Relaxed structures: VMoF6

One point defect at a time was put into VMoF6: V vacancy; Mo-on-V antisite; Mo vacancy. The perfect cell has 32 atoms. Its lattice was held, and the atoms relaxed.

VMoF6 (R-3), spin-polarized, relaxed in r2SCAN+rVV10 (our DFT code):
{"group": "R-3", "cell": {"a": 5.001, "c": 13.944}, "sites": [["F", "18f", 0.0114, 0.6517, 0.7487], ["Mo", "3b", 0, 0, 0.5], ["V", "3a", 0, 0, 0]]}

VMoF6 (R-3), spin-polarized, relaxed in PBEsol+U (SIESTA):
{"group": "R-3", "cell": {"a": 5.032, "c": 14.011}, "sites": [["F", "18f", 0.0064, 0.6461, 0.7501], ["Mo", "3b", 0, 0, 0.5], ["V", "3a", 0, 0, 0]]}

A neutral V vacancy in VMoF6 (R-3), 32-atom cell, spin-polarized, relaxed in HSE06 (our DFT code):
{"group": "R-3", "cell": {"a": 10.634, "c": 13.783}, "sites": [["F", "18f", 0.0007, 0.8002, 0.2499], ["F", "18f", 0.0024, 0.3006, 0.2558], ["F", "18f", 0.0285, 0.8499, 0.9055], ["F", "18f", 0.0399, 0.1738, 0.4158], ["Mo", "3b", 0, 0, 0.5], ["Mo", "9d", 0, 0.5, 0.5], ["V", "9e", 0, 0.5, 0]]}

A neutral V vacancy in VMoF6 (R-3), 32-atom cell, spin-polarized, relaxed in PBEsol (our DFT code):
{"group": "R-3", "cell": {"a": 10.322, "c": 13.863}, "sites": [["F", "18f", 0.0019, 0.1931, 0.747], ["F", "18f", 0.0021, 0.3085, 0.25], ["F", "18f", 0.0249, 0.1683, 0.4151], ["F", "18f", 0.0281, 0.8494, 0.91], ["Mo", "3b", 0, 0, 0.5], ["Mo", "9d", 0, 0.5, 0.5], ["V", "9e", 0, 0.5, 0]]}

A neutral V vacancy in VMoF6 (R-3), 32-atom cell, spin-polarized, relaxed in r2SCAN (our DFT code):
{"group": "R-3", "cell": {"a": 10.227, "c": 13.908}, "sites": [["F", "18f", 0.0021, 0.3145, 0.2536], ["F", "18f", 0.0034, 0.1861, 0.7484], ["F", "18f", 0.0178, 0.8393, 0.907], ["F", "18f", 0.024, 0.1744, 0.4173], ["Mo", "3b", 0, 0, 0.5], ["Mo", "9d", 0, 0.5, 0.5], ["V", "9e", 0, 0.5, 0]]}

A neutral V vacancy in VMoF6 (R-3), 32-atom cell, spin-polarized, relaxed in r2SCAN+rVV10 (our DFT code):
{"group": "R-3", "cell": {"a": 10.001, "c": 13.944}, "sites": [["F", "18f", 0.0031, 0.3216, 0.253], ["F", "18f", 0.0043, 0.18, 0.7476], ["F", "18f", 0.0122, 0.8348, 0.9071], ["F", "18f", 0.017, 0.1746, 0.417], ["Mo", "3b", 0, 0, 0.5], ["Mo", "9d", 0, 0.5, 0.5], ["V", "9e", 0, 0.5, 0]]}

A neutral V vacancy in VMoF6 (R-3), 32-atom cell, spin-polarized, relaxed in PBEsol+U (SIESTA):
{"group": "R-3", "cell": {"a": 10.064, "c": 14.011}, "sites": [["F", "18f", 0.001, 0.3209, 0.2469], ["F", "18f", 0.0056, 0.1808, 0.7487], ["F", "18f", 0.0105, 0.1655, 0.4165], ["F", "18f", 0.0222, 0.8423, 0.9109], ["Mo", "3b", 0, 0, 0.5], ["Mo", "9d", 0, 0.5, 0.5], ["V", "9e", 0, 0.5, 0]]}

A neutral Mo-on-V antisite in VMoF6 (R-3), 32-atom cell, spin-polarized, relaxed in HSE06 (our DFT code):
{"group": "R-3", "cell": {"a": 10.634, "c": 13.783}, "sites": [["F", "18f", 0.0021, 0.3038, 0.2547], ["F", "18f", 0.0072, 0.8063, 0.2503], ["F", "18f", 0.0169, 0.8519, 0.9152], ["F", "18f", 0.0364, 0.173, 0.4156], ["Mo", "3a", 0, 0, 0], ["Mo", "3b", 0, 0, 0.5], ["Mo", "9d", 0, 0.5, 0.5], ["V", "9e", 0, 0.5, 0]]}

A neutral Mo-on-V antisite in VMoF6 (R-3), 32-atom cell, spin-polarized, relaxed in PBEsol (our DFT code):
{"group": "R-3", "cell": {"a": 10.322, "c": 13.863}, "sites": [["F", "18f", 0.0009, 0.6887, 0.746], ["F", "18f", 0.0054, 0.8142, 0.2491], ["F", "18f", 0.0088, 0.8434, 0.9155], ["F", "18f", 0.0262, 0.1706, 0.4165], ["Mo", "3a", 0, 0, 0], ["Mo", "3b", 0, 0, 0.5], ["Mo", "9d", 0, 0.5, 0.5], ["V", "9e", 0, 0.5, 0]]}

A neutral Mo-on-V antisite in VMoF6 (R-3), 32-atom cell, spin-polarized, relaxed in r2SCAN (our DFT code):
{"group": "R-3", "cell": {"a": 10.227, "c": 13.908}, "sites": [["F", "18f", 0.0023, 0.3183, 0.2536], ["F", "18f", 0.0029, 0.838, 0.9152], ["F", "18f", 0.0062, 0.8203, 0.2508], ["F", "18f", 0.0214, 0.173, 0.4161], ["Mo", "3a", 0, 0, 0], ["Mo", "3b", 0, 0, 0.5], ["Mo", "9d", 0, 0.5, 0.5], ["V", "9e", 0, 0.5, 0]]}

A neutral Mo-on-V antisite in VMoF6 (R-3), 32-atom cell, spin-polarized, relaxed in r2SCAN+rVV10 (our DFT code):
{"group": "R-3", "cell": {"a": 10.001, "c": 13.944}, "sites": [["F", "18f", 0.0029, 0.3252, 0.2534], ["F", "18f", 0.0035, 0.1681, 0.0849], ["F", "18f", 0.0061, 0.8268, 0.2512], ["F", "18f", 0.0147, 0.1733, 0.416], ["Mo", "3a", 0, 0, 0], ["Mo", "3b", 0, 0, 0.5], ["Mo", "9d", 0, 0.5, 0.5], ["V", "9e", 0, 0.5, 0]]}

A neutral Mo-on-V antisite in VMoF6 (R-3), 32-atom cell, spin-polarized, relaxed in PBEsol+U (SIESTA):
{"group": "R-3", "cell": {"a": 10.064, "c": 14.011}, "sites": [["F", "18f", 0.0005, 0.3225, 0.2519], ["F", "18f", 0.001, 0.8349, 0.9161], ["F", "18f", 0.0045, 0.8245, 0.2491], ["F", "18f", 0.0143, 0.1702, 0.4171], ["Mo", "3a", 0, 0, 0], ["Mo", "3b", 0, 0, 0.5], ["Mo", "9d", 0, 0.5, 0.5], ["V", "9e", 0, 0.5, 0]]}

A neutral Mo vacancy in VMoF6 (R-3), 32-atom cell, spin-polarized, relaxed in HSE06 (our DFT code):
{"group": "R-3", "cell": {"a": 10.634, "c": 13.783}, "sites": [["F", "18f", 0.0046, 0.3019, 0.2537], ["F", "18f", 0.0068, 0.8032, 0.2517], ["F", "18f", 0.0302, 0.8691, 0.9181], ["F", "18f", 0.0501, 0.1903, 0.4056], ["Mo", "9d", 0, 0.5, 0.5], ["V", "3a", 0, 0, 0], ["V", "9e", 0, 0.5, 0]]}

A neutral Mo vacancy in VMoF6 (R-3), 32-atom cell, spin-polarized, relaxed in PBEsol (our DFT code):
{"group": "R-3", "cell": {"a": 10.322, "c": 13.863}, "sites": [["F", "18f", 0.0006, 0.3092, 0.2533], ["F", "18f", 0.0053, 0.8119, 0.2492], ["F", "18f", 0.0224, 0.8598, 0.9171], ["F", "18f", 0.0396, 0.1874, 0.4062], ["Mo", "9d", 0, 0.5, 0.5], ["V", "3a", 0, 0, 0], ["V", "9e", 0, 0.5, 0]]}

A neutral Mo vacancy in VMoF6 (R-3), 32-atom cell, spin-polarized, relaxed in r2SCAN (our DFT code):
{"group": "R-3", "cell": {"a": 10.227, "c": 13.908}, "sites": [["F", "18f", 0.0035, 0.3159, 0.2534], ["F", "18f", 0.0067, 0.8182, 0.2508], ["F", "18f", 0.0155, 0.8543, 0.9177], ["F", "18f", 0.0345, 0.1892, 0.4058], ["Mo", "9d", 0, 0.5, 0.5], ["V", "3a", 0, 0, 0], ["V", "9e", 0, 0.5, 0]]}

A neutral Mo vacancy in VMoF6 (R-3), 32-atom cell, spin-polarized, relaxed in r2SCAN+rVV10 (our DFT code):
{"group": "R-3", "cell": {"a": 10.001, "c": 13.944}, "sites": [["F", "18f", 0.0035, 0.3227, 0.2536], ["F", "18f", 0.0071, 0.8253, 0.2508], ["F", "18f", 0.0085, 0.8477, 0.9177], ["F", "18f", 0.0279, 0.1889, 0.4057], ["Mo", "9d", 0, 0.5, 0.5], ["V", "3a", 0, 0, 0], ["V", "9e", 0, 0.5, 0]]}

A neutral Mo vacancy in VMoF6 (R-3), 32-atom cell, spin-polarized, relaxed in PBEsol+U (SIESTA):
{"group": "R-3", "cell": {"a": 10.064, "c": 14.011}, "sites": [["F", "18f", 0.0008, 0.3199, 0.2526], ["F", "18f", 0.0047, 0.8226, 0.2496], ["F", "18f", 0.0111, 0.848, 0.9161], ["F", "18f", 0.0285, 0.1875, 0.406], ["Mo", "9d", 0, 0.5, 0.5], ["V", "3a", 0, 0, 0], ["V", "9e", 0, 0.5, 0]]}
